Relaxed structures from a DFT study of BuPO3H2 adsorbed on hydroxylated monoclinic ZrO2(-111), with 4.5 bridging OH per nm²

They can include metastable forms and reference structures, such as a clean host or a free molecule. Learned potentials proposed many of the starting structures, and made any amorphous part.

A slab (C4H23O81PZr36), relaxed in r2SCAN+rVV10 with the first 45 atoms held:
145
Lattice="11.9703 0 0 -4.9808 11.1149 0 0 0 34" pbc="T T F"
H 0.136 2.003 5.001
H 6.455 5.707 5.001
H 0.808 9.414 5
H 7.439 2.711 5.131
H 1.79 6.416 5.131
H -3.862 10.115 5.135
O -0.314 2.757 5.399
O 6.005 6.461 5.4
O 0.357 10.167 5.4
O 7.946 3.331 5.665
O 2.297 7.037 5.664
O -3.355 10.739 5.665
O 10.665 0.424 6.316
O 5.014 4.129 6.315
O -0.636 7.834 6.316
O 4.149 0.677 6.63
O 8.146 0.699 6.563
Zr 9.684 2.355 6.648
O -1.501 4.382 6.631
O 2.496 4.404 6.561
Zr 4.033 6.059 6.648
O -3.155 8.109 6.562
O 4.819 8.087 6.63
Zr -1.617 9.764 6.647
Zr 3.741 2.632 7.046
Zr -1.91 6.337 7.046
Zr 4.411 10.042 7.046
Zr 6.226 0.108 7.101
Zr 0.575 3.813 7.1
Zr 6.894 7.518 7.101
O 1.75 2.014 7.175
O 8.07 5.719 7.178
O 2.42 9.424 7.178
Zr 0.501 0.4 7.405
Zr 6.821 4.106 7.405
Zr 1.17 7.811 7.405
O 5.89 2.14 7.743
O 0.24 5.845 7.743
O 6.559 9.55 7.743
O -0.659 2.231 8.026
O 5.661 5.936 8.027
O 0.011 9.641 8.027
O 8.57 3.07 8.241
O 2.919 6.775 8.241
O -2.731 10.48 8.24
O 3.797 3.012 8.982
O -1.852 6.721 8.99
O 4.469 10.439 8.994
O 6.694 0.194 9.322
O 1.031 3.898 9.305
O 7.351 7.607 9.33
O 0.242 0.317 9.541
O 6.565 4.018 9.546
O 0.914 7.73 9.549
Zr 5.567 2.022 9.838
Zr -0.091 5.739 9.845
Zr 6.206 9.459 9.891
O 4.249 0.462 10.009
O -1.409 4.173 10.01
O 4.908 7.875 10.01
Zr -0.274 2.33 10.132
Zr 6.039 6.048 10.166
Zr 0.397 9.758 10.172
Zr 8.618 3.561 10.26
Zr 2.967 7.263 10.261
Zr -2.676 10.957 10.253
O 9.753 1.746 10.448
O 4.088 5.431 10.411
O -1.552 9.132 10.419
Zr 8.468 0.143 10.62
Zr 2.774 3.866 10.572
Zr -2.879 7.57 10.586
O 1.784 1.869 10.867
O 8.098 5.579 10.886
O 2.45 9.296 10.9
O 7.305 1.988 11.111
O 1.646 5.692 11.103
O -3.989 9.409 11.11
O 4.53 2.884 11.422
O -1.113 6.574 11.455
O 5.209 10.308 11.485
O -0.174 2.895 12.146
O 6.091 6.538 12.186
O 0.441 10.247 12.201
O 8.952 3.681 12.433
O 3.33 7.348 12.38
O -2.302 11.076 12.391
O 8.126 0.079 12.749
O 2.443 3.746 12.684
O -3.205 7.456 12.696
Zr 1.561 1.752 13
Zr 7.828 5.501 13.031
Zr 2.186 9.189 13.033
O 0.238 0.22 13.207
O 6.561 3.896 13.249
Zr 7.706 2.082 13.287
Zr 2.136 5.799 13.316
O 0.93 7.588 13.265
Zr -3.575 9.502 13.317
Zr 4.572 3.263 13.358
Zr -1.06 6.977 13.392
Zr -1.263 3.596 13.647
Zr 5.25 10.737 13.573
O 5.784 1.487 13.786
O 4.18 5.224 13.783
Zr 4.969 7.272 13.768
O -1.471 8.928 13.799
O 6.501 8.889 13.786
Zr -0.683 10.948 13.793
O 9.762 1.724 13.901
O 0.21 5.2 13.858
O 3.306 1.763 14.13
O -2.326 5.43 14.121
O 3.974 9.139 14.066
O 0.411 2.584 14.77
O 6.691 6.278 14.765
O 1.071 9.999 14.766
O 3.003 6.845 15.027
O -2.711 10.542 15.014
H 0.938 3.278 15.186
H 7.2 6.871 15.328
H 1.605 10.557 15.346
H 1.785 0.138 15.448
O 7.95 2.895 15.364
H 2.553 7.594 15.434
O 5.594 10.823 15.678
H 7.246 3.424 15.751
H 8.214 2.091 16.015
H -0.497 2.001 16.125
O 8.526 0.903 16.671
P 9.994 0.565 16.797
O 10.86 1.899 16.893
H 7.034 9.746 17.63
C 5.313 10.824 18.342
H 4.627 9.972 18.366
H 0.436 0.116 18.475
C 6.761 10.359 18.495
H -3.246 8.466 19.062
H 10.002 0.377 19.158
H 6.327 8.706 19.797
C 7.001 9.57 19.776
C -3.526 9.102 19.904
H -2.84 9.952 19.915
H 6.731 10.188 20.639
H -3.367 8.533 20.821

A slab (C4H23O81PZr36), relaxed in r2SCAN+rVV10 with the first 45 atoms held:
145
Lattice="11.9703 0 0 -4.9808 11.1149 0 0 0 34" pbc="T T F"
H 0.136 2.003 5.001
H 6.455 5.707 5.001
H 0.808 9.414 5
H 7.439 2.711 5.131
H 1.79 6.416 5.131
H -3.862 10.115 5.135
O -0.314 2.757 5.399
O 6.005 6.461 5.4
O 0.357 10.167 5.4
O 7.946 3.331 5.665
O 2.297 7.037 5.664
O -3.355 10.739 5.665
O 10.665 0.424 6.316
O 5.014 4.129 6.315
O -0.636 7.834 6.316
O 4.149 0.677 6.63
O 8.146 0.699 6.563
Zr 9.684 2.355 6.648
O -1.501 4.382 6.631
O 2.496 4.404 6.561
Zr 4.033 6.059 6.648
O -3.155 8.109 6.562
O 4.819 8.087 6.63
Zr -1.617 9.764 6.647
Zr 3.741 2.632 7.046
Zr -1.91 6.337 7.046
Zr 4.411 10.042 7.046
Zr 6.226 0.108 7.101
Zr 0.575 3.813 7.1
Zr 6.894 7.518 7.101
O 1.75 2.014 7.175
O 8.07 5.719 7.178
O 2.42 9.424 7.178
Zr 0.501 0.4 7.405
Zr 6.821 4.106 7.405
Zr 1.17 7.811 7.405
O 5.89 2.14 7.743
O 0.24 5.845 7.743
O 6.559 9.55 7.743
O -0.659 2.231 8.026
O 5.661 5.936 8.027
O 0.011 9.641 8.027
O 8.57 3.07 8.241
O 2.919 6.775 8.241
O -2.731 10.48 8.24
O 3.8 3.015 8.982
O -1.851 6.723 8.989
O 4.469 10.44 8.992
O 6.693 0.194 9.32
O 1.032 3.902 9.306
O 7.35 7.604 9.327
O 0.241 0.316 9.542
O 6.566 4.018 9.546
O 0.913 7.729 9.546
Zr 5.568 2.024 9.838
Zr -0.091 5.739 9.846
Zr 6.208 9.455 9.885
O 4.249 0.464 10.01
O -1.41 4.172 10.002
O 4.909 7.874 10.006
Zr -0.272 2.33 10.132
Zr 6.04 6.047 10.167
Zr 0.393 9.756 10.169
Zr 8.621 3.561 10.264
Zr 2.968 7.266 10.26
Zr -2.678 10.961 10.256
O 4.089 5.437 10.417
O -1.553 9.132 10.421
O 9.756 1.742 10.451
Zr 8.462 0.142 10.614
Zr 2.776 3.868 10.572
Zr -2.879 7.567 10.585
O 1.787 1.873 10.864
O 8.097 5.579 10.888
O 2.443 9.296 10.895
O 7.305 1.986 11.11
O 1.652 5.701 11.103
O -3.989 9.405 11.102
O 4.538 2.892 11.423
O -1.118 6.572 11.454
O 5.192 10.286 11.48
O -0.173 2.913 12.137
O 6.092 6.536 12.191
O 0.44 10.244 12.203
O 8.951 3.685 12.434
O 3.343 7.382 12.396
O -2.297 11.076 12.39
O 8.122 0.065 12.744
O 2.451 3.753 12.679
O -3.206 7.453 12.697
Zr 1.56 1.766 13.009
Zr 7.837 5.494 13.036
Zr 2.178 9.196 13.031
O 0.232 0.216 13.141
O 0.925 7.593 13.236
Zr 7.711 2.08 13.286
O 6.567 3.894 13.285
Zr 2.129 5.801 13.315
Zr -3.58 9.501 13.307
Zr 4.576 3.266 13.361
Zr -1.064 6.981 13.391
Zr 5.27 10.761 13.54
Zr -1.24 3.589 13.661
O 5.779 1.482 13.77
O 4.186 5.237 13.78
Zr 4.973 7.268 13.769
O -1.486 8.933 13.813
O 6.485 8.893 13.775
Zr -0.687 10.954 13.787
O 9.758 1.711 13.851
O 0.209 5.218 13.855
O 3.308 1.769 14.132
O -2.321 5.427 14.127
O 3.953 9.162 14.164
O 0.407 2.565 14.71
O 6.694 6.287 14.769
O 1.043 9.977 14.756
O 2.964 6.824 15.038
O -2.775 10.557 15.005
H 0.919 3.119 15.308
H 7.206 6.885 15.324
H 1.684 0.14 15.419
O 7.998 2.827 15.366
H 1.556 10.446 15.43
H 2.471 7.54 15.455
H 3.581 9.735 15.747
O 5.642 10.91 15.65
H 7.324 3.356 15.802
H 8.556 2.256 16.097
O 3.378 10.338 16.512
P 9.675 0.105 16.801
O 9.26 1.535 17.009
H 0.045 1.554 17.243
H 2.425 0.747 17.503
H -4.535 10.238 17.526
C 0.409 1.162 18.198
H 2.217 2.374 18.16
C 1.921 1.329 18.279
C 5.459 10.591 18.305
C 6.976 10.817 18.334
H 5.237 9.522 18.366
H -0.078 1.758 18.977
H 2.306 0.985 19.243
H 4.97 11.076 19.153
H -4.602 10.412 19.273

A slab (C4H23O81PZr36), relaxed in r2SCAN+rVV10 with the first 45 atoms held:
145
Lattice="11.9703 0 0 -4.9808 11.1149 0 0 0 34" pbc="T T F"
H 0.136 2.003 5.001
H 6.455 5.707 5.001
H 0.808 9.414 5
H 7.439 2.711 5.131
H 1.79 6.416 5.131
H -3.862 10.115 5.135
O -0.314 2.757 5.399
O 6.005 6.461 5.4
O 0.357 10.167 5.4
O 7.946 3.331 5.665
O 2.297 7.037 5.664
O -3.355 10.739 5.665
O 10.665 0.424 6.316
O 5.014 4.129 6.315
O -0.636 7.834 6.316
O 4.149 0.677 6.63
O 8.146 0.699 6.563
Zr 9.684 2.355 6.648
O -1.501 4.382 6.631
O 2.496 4.404 6.561
Zr 4.033 6.059 6.648
O -3.155 8.109 6.562
O 4.819 8.087 6.63
Zr -1.617 9.764 6.647
Zr 3.741 2.632 7.046
Zr -1.91 6.337 7.046
Zr 4.411 10.042 7.046
Zr 6.226 0.108 7.101
Zr 0.575 3.813 7.1
Zr 6.894 7.518 7.101
O 1.75 2.014 7.175
O 8.07 5.719 7.178
O 2.42 9.424 7.178
Zr 0.501 0.4 7.405
Zr 6.821 4.106 7.405
Zr 1.17 7.811 7.405
O 5.89 2.14 7.743
O 0.24 5.845 7.743
O 6.559 9.55 7.743
O -0.659 2.231 8.026
O 5.661 5.936 8.027
O 0.011 9.641 8.027
O 8.57 3.07 8.241
O 2.919 6.775 8.241
O -2.731 10.48 8.24
O 3.799 3.005 8.988
O -1.853 6.723 8.986
O 4.465 10.432 8.997
O 6.696 0.198 9.329
O 1.035 3.895 9.308
O 7.349 7.612 9.325
O 0.243 0.319 9.543
O 6.562 4.014 9.546
O 0.913 7.727 9.548
Zr 5.57 2.022 9.845
Zr -0.09 5.735 9.842
Zr 6.209 9.458 9.882
O 4.249 0.463 10.009
O -1.408 4.172 10.005
O 4.909 7.874 10.016
Zr -0.279 2.337 10.151
Zr 6.038 6.048 10.161
Zr 0.396 9.757 10.17
Zr 8.618 3.559 10.253
Zr 2.966 7.256 10.26
Zr -2.677 10.957 10.253
O 9.747 1.742 10.428
O 4.09 5.424 10.406
O -1.554 9.134 10.416
Zr 8.464 0.147 10.627
Zr 2.779 3.861 10.579
Zr -2.881 7.574 10.581
O 1.786 1.867 10.876
O 8.093 5.585 10.874
O 2.451 9.287 10.895
O 7.311 1.99 11.129
O 1.645 5.684 11.102
O -3.995 9.415 11.114
O 4.546 2.879 11.442
O -1.116 6.575 11.442
O 5.218 10.309 11.485
O -0.186 2.879 12.166
O 6.088 6.526 12.186
O 0.44 10.256 12.194
O 8.966 3.695 12.401
O 3.326 7.323 12.376
O -2.313 11.073 12.396
O 2.449 3.743 12.691
O -3.21 7.46 12.685
O 8.102 0.052 12.752
Zr 1.555 1.76 12.995
Zr 7.831 5.504 13.017
Zr 2.188 9.175 13.018
O 0.265 0.212 13.317
Zr 7.749 2.085 13.311
O 6.588 3.885 13.284
Zr 2.126 5.784 13.315
O 0.931 7.577 13.256
Zr -3.555 9.499 13.332
Zr 4.6 3.253 13.382
Zr -1.056 6.972 13.375
Zr 5.254 10.69 13.543
O 9.847 1.625 13.733
Zr -1.342 3.585 13.685
O 4.189 5.209 13.793
Zr 4.965 7.24 13.772
O -1.459 8.925 13.771
O 6.516 8.875 13.823
Zr -0.682 10.94 13.793
O 5.838 1.489 13.871
O 0.195 5.189 13.86
O 3.973 9.098 14.048
O 3.321 1.75 14.116
O -2.335 5.466 14.111
O 0.427 2.657 14.783
O 6.708 6.276 14.768
O 1.057 9.963 14.765
O 2.986 6.818 15.03
O -2.651 10.505 15.041
O 8.56 3.075 15.141
H 0.895 3.443 15.096
H 7.213 6.929 15.265
H 1.579 10.589 15.28
H 2.531 7.573 15.421
H 1.845 0.072 15.523
H 8.056 3.796 15.539
O 5.259 10.827 15.718
H 0.275 1.748 15.947
H 9.219 2.263 16.236
O 0.141 1.109 16.741
P 10.634 0.604 16.863
O 9.675 1.814 17.05
H 6.239 8.979 17.422
H -4.403 9.872 18.141
C 6.531 9.558 18.304
C 5.635 10.798 18.389
H 4.596 10.514 18.578
H 10.924 0.357 19.192
H 7.045 7.77 19.36
C 6.453 8.671 19.545
H 5.42 8.335 19.683
H -3.998 9.714 20.687
C 6.951 9.347 20.815
H 6.326 10.197 21.095
H 6.949 8.653 21.657

A slab (C4H23O81PZr36), relaxed in r2SCAN+rVV10 with the first 45 atoms held:
145
Lattice="11.9703 0 0 -4.9808 11.1149 0 0 0 34" pbc="T T F"
H 0.136 2.003 5.001
H 6.455 5.707 5.001
H 0.808 9.414 5
H 7.439 2.711 5.131
H 1.79 6.416 5.131
H -3.862 10.115 5.135
O -0.314 2.757 5.399
O 6.005 6.461 5.4
O 0.357 10.167 5.4
O 7.946 3.331 5.665
O 2.297 7.037 5.664
O -3.355 10.739 5.665
O 10.665 0.424 6.316
O 5.014 4.129 6.315
O -0.636 7.834 6.316
O 4.149 0.677 6.63
O 8.146 0.699 6.563
Zr 9.684 2.355 6.648
O -1.501 4.382 6.631
O 2.496 4.404 6.561
Zr 4.033 6.059 6.648
O -3.155 8.109 6.562
O 4.819 8.087 6.63
Zr -1.617 9.764 6.647
Zr 3.741 2.632 7.046
Zr -1.91 6.337 7.046
Zr 4.411 10.042 7.046
Zr 6.226 0.108 7.101
Zr 0.575 3.813 7.1
Zr 6.894 7.518 7.101
O 1.75 2.014 7.175
O 8.07 5.719 7.178
O 2.42 9.424 7.178
Zr 0.501 0.4 7.405
Zr 6.821 4.106 7.405
Zr 1.17 7.811 7.405
O 5.89 2.14 7.743
O 0.24 5.845 7.743
O 6.559 9.55 7.743
O -0.659 2.231 8.026
O 5.661 5.936 8.027
O 0.011 9.641 8.027
O 8.57 3.07 8.241
O 2.919 6.775 8.241
O -2.731 10.48 8.24
O 3.798 3.017 8.989
O -1.851 6.733 8.994
O 4.47 10.425 8.982
O 6.682 0.197 9.306
O 1.031 3.9 9.328
O 7.363 7.604 9.321
O 0.246 0.312 9.546
O 6.563 4.023 9.546
O 0.91 7.725 9.543
Zr 5.559 2.034 9.845
Zr 6.238 9.433 9.838
Zr -0.113 5.751 9.888
O 4.24 0.467 10.003
O -1.411 4.169 10.008
O 4.919 7.874 10.008
Zr 0.397 9.741 10.132
Zr -0.28 2.342 10.166
Zr 6.043 6.051 10.168
Zr 8.618 3.561 10.26
Zr 2.973 7.257 10.255
Zr -2.68 10.969 10.264
O 9.74 1.731 10.417
O 4.096 5.426 10.419
O -1.546 9.15 10.45
Zr 8.426 0.163 10.571
Zr 2.771 3.862 10.584
Zr -2.837 7.551 10.618
O 1.776 1.872 10.888
O 8.095 5.59 10.894
O 2.455 9.284 10.864
O 7.302 1.995 11.101
O 1.66 5.701 11.108
O -3.995 9.395 11.112
O 5.207 10.3 11.423
O 4.531 2.865 11.451
O -1.123 6.584 11.489
O 0.494 10.316 12.139
O -0.229 2.833 12.191
O 6.09 6.537 12.198
O 8.993 3.675 12.395
O 3.352 7.375 12.386
O -2.349 11.091 12.434
O 8.101 0.049 12.678
O 2.44 3.745 12.696
O -3.18 7.474 12.747
Zr 1.517 1.788 13.036
Zr 7.823 5.49 13.026
Zr 2.229 9.178 13.009
O 6.575 3.884 13.232
O 0.907 7.623 13.167
O 0.247 0.188 13.281
Zr 7.779 2.095 13.314
Zr 2.077 5.795 13.305
Zr -3.59 9.488 13.288
Zr 4.586 3.271 13.388
Zr 5.246 10.677 13.36
Zr -1.046 7.053 13.555
Zr -0.572 10.995 13.665
O 9.837 1.532 13.78
Zr -1.347 3.559 13.77
O 0.172 5.189 13.791
O 4.165 5.221 13.795
Zr 4.961 7.25 13.788
O 6.448 8.893 13.772
O 5.859 1.51 13.855
O -1.54 9.115 13.856
O 3.329 1.719 14.127
O 3.977 9.184 14.132
O -2.369 5.452 14.16
O 6.68 6.267 14.749
O 1.078 9.977 14.712
O 0.374 2.579 14.77
O 8.612 3.116 15.038
O 2.931 6.857 14.992
H 0.884 3.185 15.319
H 1.586 10.547 15.299
H 7.195 6.734 15.423
H 2.447 7.571 15.424
O -3.291 10.258 15.36
H 8.119 3.832 15.455
H 9.175 6.049 15.685
O -0.716 7.195 15.687
H -3.961 10.8 15.787
H -2.752 9.679 16.1
O 8.941 6.662 16.437
P -1.706 7.502 16.802
H 1.23 6.403 17.002
O -2.081 8.942 17.021
H 3.577 6.469 17.85
H 2.877 8.085 17.882
C 1.418 6.495 18.075
H -1.11 5.738 18.283
C 2.802 7.082 18.311
C -1.096 6.83 18.35
H 0.417 8.378 18.403
H 1.371 5.48 18.486
C 0.311 7.332 18.709
H -1.829 7.117 19.108
H 3.02 7.167 19.379
H 0.43 7.321 19.797

A slab (C4H23O81PZr36), relaxed in r2SCAN+rVV10 with the first 45 atoms held:
145
Lattice="11.9703 0 0 -4.9808 11.1149 0 0 0 34" pbc="T T F"
H 0.136 2.003 5.001
H 6.455 5.707 5.001
H 0.808 9.414 5
H 7.439 2.711 5.131
H 1.79 6.416 5.131
H -3.862 10.115 5.135
O -0.314 2.757 5.399
O 6.005 6.461 5.4
O 0.357 10.167 5.4
O 7.946 3.331 5.665
O 2.297 7.037 5.664
O -3.355 10.739 5.665
O 10.665 0.424 6.316
O 5.014 4.129 6.315
O -0.636 7.834 6.316
O 4.149 0.677 6.63
O 8.146 0.699 6.563
Zr 9.684 2.355 6.648
O -1.501 4.382 6.631
O 2.496 4.404 6.561
Zr 4.033 6.059 6.648
O -3.155 8.109 6.562
O 4.819 8.087 6.63
Zr -1.617 9.764 6.647
Zr 3.741 2.632 7.046
Zr -1.91 6.337 7.046
Zr 4.411 10.042 7.046
Zr 6.226 0.108 7.101
Zr 0.575 3.813 7.1
Zr 6.894 7.518 7.101
O 1.75 2.014 7.175
O 8.07 5.719 7.178
O 2.42 9.424 7.178
Zr 0.501 0.4 7.405
Zr 6.821 4.106 7.405
Zr 1.17 7.811 7.405
O 5.89 2.14 7.743
O 0.24 5.845 7.743
O 6.559 9.55 7.743
O -0.659 2.231 8.026
O 5.661 5.936 8.027
O 0.011 9.641 8.027
O 8.57 3.07 8.241
O 2.919 6.775 8.241
O -2.731 10.48 8.24
O 3.796 3.012 8.983
O -1.851 6.722 8.989
O 4.47 10.439 8.992
O 6.694 0.195 9.322
O 1.032 3.898 9.306
O 7.351 7.607 9.329
O 0.242 0.318 9.541
O 6.565 4.018 9.546
O 0.914 7.729 9.549
Zr 5.565 2.023 9.838
Zr -0.09 5.739 9.846
Zr 6.208 9.457 9.888
O 4.249 0.463 10.007
O -1.408 4.173 10.009
O 4.907 7.875 10.009
Zr -0.273 2.33 10.135
Zr 6.038 6.048 10.165
Zr 0.397 9.758 10.172
Zr 8.62 3.563 10.259
Zr 2.967 7.263 10.262
Zr -2.676 10.96 10.255
O 9.754 1.747 10.449
O 4.088 5.43 10.412
O -1.551 9.133 10.421
Zr 8.466 0.142 10.615
Zr 2.773 3.866 10.575
Zr -2.878 7.571 10.585
O 1.782 1.87 10.873
O 8.1 5.582 10.883
O 2.449 9.295 10.9
O 7.305 1.989 11.11
O 1.646 5.692 11.106
O -3.988 9.41 11.107
O 4.527 2.88 11.423
O -1.111 6.576 11.455
O 5.207 10.305 11.479
O -0.172 2.899 12.15
O 6.093 6.541 12.184
O 0.44 10.253 12.201
O 8.954 3.685 12.43
O 3.33 7.347 12.382
O -2.301 11.079 12.393
O 8.125 0.08 12.741
O 2.443 3.748 12.689
O -3.202 7.458 12.694
Zr 1.557 1.755 13.01
Zr 7.831 5.502 13.027
Zr 2.185 9.193 13.035
O 0.237 0.22 13.197
O 6.558 3.9 13.228
Zr 7.706 2.084 13.276
Zr 2.138 5.801 13.322
O 0.932 7.591 13.271
Zr -3.574 9.503 13.314
Zr 4.572 3.266 13.359
Zr -1.058 6.979 13.392
Zr 5.248 10.739 13.556
Zr -1.263 3.597 13.652
O 5.791 1.497 13.798
O 4.182 5.226 13.786
Zr 4.972 7.275 13.765
O -1.468 8.931 13.803
O 6.502 8.887 13.777
Zr -0.681 10.95 13.796
O 9.762 1.722 13.887
O 0.212 5.201 13.862
O 3.307 1.764 14.132
O -2.324 5.435 14.119
O 3.975 9.142 14.063
O 0.378 2.572 14.794
O 6.693 6.274 14.766
O 1.081 10.011 14.767
O 3.011 6.848 15.034
O -2.716 10.547 15.011
H 0.911 3.257 15.217
O 7.993 2.979 15.335
H 7.204 6.871 15.323
H 1.627 10.587 15.322
H 1.777 0.141 15.444
H 2.564 7.598 15.445
H 7.289 3.516 15.715
O 5.605 10.809 15.66
H 8.187 2.136 15.938
H -0.611 1.957 16.253
O 8.421 0.837 16.457
P 9.869 0.492 16.739
O 10.723 1.816 16.989
H 4.54 8.83 17.159
H 3.128 9.572 17.884
H 3.864 6.586 18.118
C 4.182 9.336 18.064
C 4.964 10.641 18.246
H 6.016 10.437 18.463
H 2.454 7.306 18.887
C 3.518 7.098 19.02
H 9.541 0.117 19.072
C 4.299 8.386 19.248
H 5.355 8.155 19.422
H 3.621 6.409 19.86
H 3.941 8.886 20.154

A slab (C4H23O81PZr36), relaxed in r2SCAN+rVV10 with the first 45 atoms held:
145
Lattice="11.9703 0 0 -4.9808 11.1149 0 0 0 34" pbc="T T F"
H 0.136 2.003 5.001
H 6.455 5.707 5.001
H 0.808 9.414 5
H 7.439 2.711 5.131
H 1.79 6.416 5.131
H -3.862 10.115 5.135
O -0.314 2.757 5.399
O 6.005 6.461 5.4
O 0.357 10.167 5.4
O 7.946 3.331 5.665
O 2.297 7.037 5.664
O -3.355 10.739 5.665
O 10.665 0.424 6.316
O 5.014 4.129 6.315
O -0.636 7.834 6.316
O 4.149 0.677 6.63
O 8.146 0.699 6.563
Zr 9.684 2.355 6.648
O -1.501 4.382 6.631
O 2.496 4.404 6.561
Zr 4.033 6.059 6.648
O -3.155 8.109 6.562
O 4.819 8.087 6.63
Zr -1.617 9.764 6.647
Zr 3.741 2.632 7.046
Zr -1.91 6.337 7.046
Zr 4.411 10.042 7.046
Zr 6.226 0.108 7.101
Zr 0.575 3.813 7.1
Zr 6.894 7.518 7.101
O 1.75 2.014 7.175
O 8.07 5.719 7.178
O 2.42 9.424 7.178
Zr 0.501 0.4 7.405
Zr 6.821 4.106 7.405
Zr 1.17 7.811 7.405
O 5.89 2.14 7.743
O 0.24 5.845 7.743
O 6.559 9.55 7.743
O -0.659 2.231 8.026
O 5.661 5.936 8.027
O 0.011 9.641 8.027
O 8.57 3.07 8.241
O 2.919 6.775 8.241
O -2.731 10.48 8.24
O 3.8 3.015 8.982
O -1.852 6.723 8.988
O 4.469 10.439 8.993
O 6.693 0.195 9.321
O 1.032 3.902 9.305
O 7.35 7.605 9.328
O 0.24 0.315 9.542
O 6.566 4.018 9.546
O 0.912 7.729 9.546
Zr 5.568 2.023 9.838
Zr -0.091 5.739 9.845
Zr 6.207 9.456 9.887
O 4.249 0.464 10.009
O -1.41 4.172 10.002
O 4.908 7.874 10.007
Zr -0.272 2.331 10.132
Zr 6.039 6.047 10.166
Zr 0.393 9.757 10.169
Zr 8.621 3.561 10.264
Zr 2.967 7.266 10.26
Zr -2.678 10.961 10.256
O 4.089 5.436 10.417
O -1.553 9.132 10.42
O 9.755 1.741 10.45
Zr 8.463 0.142 10.616
Zr 2.775 3.868 10.571
Zr -2.88 7.568 10.585
O 1.786 1.874 10.864
O 8.096 5.579 10.887
O 2.443 9.295 10.894
O 7.305 1.986 11.111
O 1.651 5.701 11.102
O -3.99 9.405 11.105
O 4.538 2.891 11.423
O -1.119 6.571 11.452
O 5.194 10.288 11.485
O -0.175 2.91 12.138
O 6.091 6.537 12.19
O 0.44 10.244 12.201
O 8.951 3.684 12.433
O 3.342 7.381 12.395
O -2.299 11.077 12.39
O 8.121 0.065 12.745
O 2.451 3.754 12.678
O -3.208 7.452 12.697
Zr 1.56 1.768 13.009
Zr 7.837 5.494 13.035
Zr 2.175 9.196 13.028
O 0.234 0.214 13.153
O 0.924 7.591 13.232
Zr 7.71 2.08 13.286
O 6.567 3.895 13.281
Zr 2.128 5.801 13.315
Zr -3.577 9.501 13.309
Zr 4.576 3.266 13.36
Zr -1.065 6.98 13.389
Zr 5.272 10.761 13.548
Zr -1.241 3.588 13.663
O 5.779 1.483 13.773
O 4.186 5.237 13.78
Zr 4.973 7.266 13.769
O -1.486 8.931 13.805
O 6.487 8.893 13.783
Zr -0.689 10.954 13.788
O 9.757 1.709 13.853
O 0.208 5.218 13.854
O 3.307 1.771 14.132
O -2.322 5.426 14.127
O 3.952 9.16 14.163
O 0.406 2.565 14.708
O 6.694 6.285 14.769
O 1.036 9.974 14.752
O 2.962 6.823 15.037
O -2.753 10.556 15.005
H 0.911 3.118 15.312
H 7.206 6.889 15.318
H 1.717 0.144 15.424
O 8.006 2.847 15.361
H 1.551 10.439 15.427
H 2.469 7.539 15.455
H 3.553 9.743 15.704
O 5.624 10.913 15.67
H 7.334 3.387 15.789
H 8.547 2.271 16.098
O 3.332 10.348 16.467
P 9.626 0.101 16.797
O 9.228 1.533 17.018
H -4.596 11.037 17.811
H 5.446 9.477 18.189
C 5.338 10.56 18.314
C 11.667 0.084 18.648
H -0.429 1.167 18.742
H 4.614 10.727 19.116
H -2.607 11.068 19.405
H 7.401 9.554 19.831
C -4.666 10.641 19.924
C 1.675 0.141 20.223
H 1.596 1.223 20.348
H 6.622 10.817 20.763
H -2.87 10.845 21.135
